Relaxed structures: Fm-3m RbF(100) on I-4 Cu2ZnSnS4(001)

4 cells of RbF(100) on 2 of Cu2ZnSnS4(001), with [01-1] along [110]; the film is strained by −3.4% and −3.4% in the plane and +1.7% along its normal. The learned potential PET-MAD placed the film on the substrate, for up to three pairs of terminations. DFT then relaxed up to 6 Å on each side of the interface, with the rest of the substrate held and the rest of the film rigid, and the same atoms of each slab alone.

The interface (20 Cu, 28 F, 28 Rb, 40 S, 10 Sn and 10 Zn atoms), relaxed in r2SCAN+rVV10:
136
Lattice="5.3958 5.3958 0 -5.3958 5.3958 0 0 0 60.48" pbc="T T F"
Cu 2.668 2.717 7.646
Zn 0.033 10.752 7.818
S -1.291 3.991 8.206
S 1.276 6.786 8.201
S 1.306 1.464 8.601
S -1.312 9.31 8.597
Cu -0.228 2.874 9.818
Sn -2.445 5.202 9.793
Sn 2.458 5.595 9.784
Cu 0.237 7.917 9.815
S -1.304 1.371 11.189
S 1.247 4.002 11.187
S -1.238 6.794 11.193
S 1.303 9.428 11.185
Zn -2.701 2.701 12.496
Zn 2.698 2.699 12.467
Cu 0.001 5.392 12.51
Cu 5.391 5.397 12.479
S -1.393 4.125 13.786
S 4.003 4.125 13.786
S -4.003 6.666 13.786
S 1.393 6.666 13.786
Sn 0 2.698 15.179
Cu -2.698 5.396 15.179
Cu 2.698 5.396 15.179
Sn 0 8.094 15.179
S -3.968 4.091 16.571
S 1.427 4.091 16.571
S -1.427 6.701 16.571
S 3.968 6.701 16.571
Zn 0 0 17.871
Cu -2.698 2.698 17.871
Cu 2.698 2.698 17.871
Zn 0 5.396 17.871
S 1.305 1.427 19.171
S -1.305 3.968 19.171
S 1.305 6.823 19.171
S -1.305 9.364 19.171
Cu 0 2.698 20.563
Sn -2.698 5.396 20.563
Sn 2.698 5.396 20.563
Cu 0 8.094 20.563
S -1.27 1.393 21.955
S 1.27 4.003 21.955
S -1.27 6.789 21.955
S 1.27 9.399 21.955
Cu 0 0 23.255
Zn -2.698 2.698 23.255
Zn 2.698 2.698 23.255
Cu 0 5.396 23.255
S -1.393 4.125 24.555
S 4.003 4.125 24.555
S -4.003 6.666 24.555
S 1.393 6.666 24.555
Sn 0 2.698 25.947
Cu -2.698 5.396 25.947
Cu 2.698 5.396 25.947
Sn 0 8.094 25.947
S -3.968 4.091 27.34
S 1.427 4.091 27.34
S -1.427 6.701 27.34
S 3.968 6.701 27.34
Zn 0 0 28.644
Cu -2.698 2.697 28.65
Cu 2.697 2.697 28.631
Zn 0 5.396 28.652
S 1.258 1.486 29.926
S -1.259 9.306 29.926
S -1.328 3.982 29.961
S 1.328 6.809 29.961
Sn 2.691 5.287 31.302
Sn -2.692 5.505 31.3
Cu -0.019 2.77 31.408
Cu 0.021 8.022 31.405
S -1.206 1.241 32.701
S 1.201 9.557 32.698
S 1.439 3.869 32.807
S -1.438 6.923 32.804
Cu 0 5.396 33.226
Zn 2.691 8.094 33.378
F 2.688 8.096 35.328
F -0.009 5.397 35.649
Rb 0.081 2.652 35.741
Rb 2.739 5.304 35.715
Rb -2.758 5.499 35.706
Rb -0.102 8.144 35.736
F 2.687 2.703 36.121
F 5.387 5.398 36.073
F -0.032 2.714 38.605
F -2.689 5.369 38.603
Rb -0.006 5.397 38.581
F 2.677 5.424 38.606
F 0.022 8.081 38.603
Rb 2.693 8.095 38.612
Rb 5.391 5.397 38.718
Rb 2.694 2.698 38.75
Rb -0.005 2.701 41.487
F 2.693 2.701 41.487
Rb -2.703 5.399 41.487
F -0.005 5.399 41.487
Rb 2.693 5.399 41.487
F 5.391 5.398 41.487
Rb -0.005 8.096 41.487
F 2.693 8.096 41.487
F -0.005 2.701 44.328
Rb 2.693 2.701 44.328
F -2.703 5.399 44.328
Rb -0.005 5.399 44.328
F 2.693 5.399 44.328
Rb 5.391 5.398 44.328
F -0.005 8.096 44.328
Rb 2.693 8.096 44.328
Rb -0.005 2.701 47.168
F 2.693 2.701 47.168
Rb -2.703 5.399 47.168
F -0.005 5.399 47.168
Rb 2.693 5.399 47.168
F 5.391 5.398 47.168
Rb -0.005 8.096 47.168
F 2.693 8.096 47.168
Rb 0.002 0.01 50.004
Rb -2.696 2.708 50.004
F 0 2.708 50.038
Rb 2.7 2.708 50.004
F -2.698 5.405 50.038
Rb 0.002 5.406 50.004
F 2.698 5.406 50.038
F 0 8.103 50.038
F 2.69 2.7 52.792
F -0.008 5.398 52.792
F 5.388 5.398 52.792
F 2.69 8.096 52.792
Rb -0.007 2.701 52.861
Rb -2.705 5.399 52.861
Rb 2.691 5.399 52.861
Rb -0.007 8.097 52.861

The strained slab of Fm-3m RbF(100) alone (28 F and 28 Rb atoms), relaxed in r2SCAN+rVV10:
56
Lattice="5.3958 5.3958 0 -5.3958 5.3958 0 0 0 30.24" pbc="T T F"
Rb -0.012 2.705 6.592
Rb -2.708 5.402 6.582
Rb 2.687 5.404 6.583
Rb -0.01 8.1 6.592
F 2.685 2.705 6.656
F -0.012 5.402 6.652
F 5.385 5.401 6.656
F 2.685 8.101 6.656
F -0.013 2.705 9.419
F -2.708 5.401 9.415
Rb -0.009 5.401 9.449
F 2.687 5.405 9.414
F -0.01 8.099 9.419
Rb 2.69 2.705 9.458
Rb 5.387 5.402 9.454
Rb 2.689 8.101 9.455
F -0.005 0.005 12.285
F -2.703 2.703 12.285
Rb -0.005 2.703 12.285
F 2.693 2.703 12.285
Rb -2.703 5.401 12.285
F -0.005 5.401 12.285
Rb 2.693 5.401 12.285
Rb -0.005 8.099 12.285
Rb -0.005 0.005 15.125
Rb -2.703 2.703 15.125
F -0.005 2.703 15.125
Rb 2.693 2.703 15.125
F -2.703 5.401 15.125
Rb -0.005 5.401 15.125
F 2.693 5.401 15.125
F -0.005 8.099 15.125
F -0.005 0.005 17.965
F -2.703 2.703 17.965
Rb -0.005 2.703 17.965
F 2.693 2.703 17.965
Rb -2.703 5.401 17.965
F -0.005 5.401 17.965
Rb 2.693 5.401 17.965
Rb -0.005 8.099 17.965
Rb 0.003 0.012 20.801
Rb -2.695 2.71 20.801
F 0 2.71 20.835
Rb 2.701 2.71 20.801
F -2.698 5.408 20.835
Rb 0.003 5.408 20.801
F 2.698 5.408 20.835
F 0 8.106 20.835
F 2.691 2.703 23.589
F -0.007 5.401 23.589
F 5.388 5.401 23.589
F 2.691 8.099 23.589
Rb -0.006 2.704 23.658
Rb -2.704 5.402 23.658
Rb 2.691 5.402 23.658
Rb -0.006 8.099 23.658

The interface (20 Cu, 28 F, 28 Rb, 40 S, 10 Sn and 10 Zn atoms), relaxed in r2SCAN+rVV10:
136
Lattice="5.3958 5.3958 0 -5.3958 5.3958 0 0 0 60.48" pbc="T T F"
Sn -2.011 4.812 7.409
Cu -0.123 2.827 8.328
S 1.45 4.235 8.527
S 3.944 6.588 8.528
S -4.053 4.078 8.628
S -1.204 6.821 8.61
Zn 2.673 2.724 9.699
Cu 0.039 0.102 9.799
Zn 2.616 7.963 9.783
Cu -0.026 5.345 9.861
S 4.023 4.155 11.144
S -1.45 4.073 11.214
S 1.371 6.588 11.233
S -3.949 6.685 11.199
Sn 0.007 2.693 12.541
Sn -0.009 8.102 12.524
Cu -2.689 5.389 12.583
Cu 2.738 5.356 12.577
S -3.968 4.091 13.975
S 1.427 4.091 13.975
S -1.427 6.701 13.975
S 3.968 6.701 13.975
Zn 0 0 15.274
Cu -2.698 2.698 15.274
Cu 2.698 2.698 15.274
Zn 0 5.396 15.274
S 1.305 1.427 16.574
S -1.305 3.968 16.574
S 1.305 6.823 16.574
S -1.305 9.364 16.574
Cu 0 2.698 17.967
Sn -2.698 5.396 17.967
Sn 2.698 5.396 17.967
Cu 0 8.094 17.967
S -1.27 1.393 19.359
S 1.27 4.003 19.359
S -1.27 6.789 19.359
S 1.27 9.399 19.359
Cu 0 0 20.659
Zn -2.698 2.698 20.659
Zn 2.698 2.698 20.659
Cu 0 5.396 20.659
S -1.393 4.125 21.959
S 4.003 4.125 21.959
S -4.003 6.666 21.959
S 1.393 6.666 21.959
Sn 0 2.698 23.351
Cu -2.698 5.396 23.351
Cu 2.698 5.396 23.351
Sn 0 8.094 23.351
S -3.968 4.091 24.744
S 1.427 4.091 24.744
S -1.427 6.701 24.744
S 3.968 6.701 24.744
Zn 0 0 26.043
Cu -2.698 2.698 26.043
Cu 2.698 2.698 26.043
Zn 0 5.396 26.043
S 1.305 1.427 27.343
S -1.305 3.968 27.343
S 1.305 6.823 27.343
S -1.305 9.364 27.343
Sn -2.686 5.41 28.696
Cu -0.041 8.051 28.679
Cu 0.013 2.708 28.826
Sn 2.693 5.385 28.762
S 1.208 9.444 29.973
S -1.25 6.737 30.076
S -1.33 1.394 30.217
S 1.335 4.02 30.265
Zn 2.502 8.214 31.395
Cu -0.009 10.691 31.448
Cu 0.101 5.535 31.507
Zn -2.531 8.086 31.483
S -1.272 3.984 32.669
S -3.963 6.706 32.749
S 0.774 7.318 32.773
S -0.721 8.897 32.78
Sn -0.923 1.636 33.554
Cu -2.849 5.086 33.669
F -0.324 2.235 35.638
F -2.963 4.988 35.742
Rb -0.159 5.043 35.705
Rb -2.92 7.782 35.782
Rb 2.246 7.67 36.074
Rb -0.288 10.194 36.072
F 2.464 5.026 36.239
F -0.36 7.586 36.351
Rb -0.298 2.255 38.784
F -0.29 4.913 38.79
Rb -2.952 4.993 38.769
F -3.032 7.658 38.794
Rb 2.405 4.96 38.909
F 2.41 7.697 38.856
F -0.252 10.355 38.852
Rb -0.321 7.622 38.974
F -0.289 2.264 41.689
F -2.987 4.962 41.689
Rb -0.289 4.962 41.689
F 2.409 4.962 41.689
Rb -2.987 7.66 41.689
F -0.289 7.66 41.689
Rb 2.409 7.66 41.689
Rb -0.289 10.358 41.689
Rb -0.289 2.264 44.529
Rb -2.987 4.962 44.529
F -0.289 4.962 44.529
Rb 2.409 4.962 44.529
F -2.987 7.66 44.529
Rb -0.289 7.66 44.529
F 2.409 7.66 44.529
F -0.289 10.358 44.529
F -0.289 2.264 47.37
F -2.987 4.962 47.37
Rb -0.289 4.962 47.37
F 2.409 4.962 47.37
Rb -2.987 7.66 47.37
F -0.289 7.66 47.37
Rb 2.409 7.66 47.37
Rb -0.289 10.358 47.37
Rb -0.281 2.271 50.205
Rb -2.979 4.969 50.205
F -0.284 4.969 50.24
Rb 2.417 4.969 50.205
F -2.982 7.667 50.24
Rb -0.281 7.667 50.205
F 2.414 7.667 50.24
F -0.284 10.365 50.24
F -0.291 2.264 52.994
F -2.989 4.962 52.994
F 2.406 4.962 52.994
F -0.292 7.66 52.994
Rb -0.291 4.962 53.062
Rb -2.988 7.66 53.062
Rb 2.407 7.66 53.062
Rb -0.291 10.358 53.062
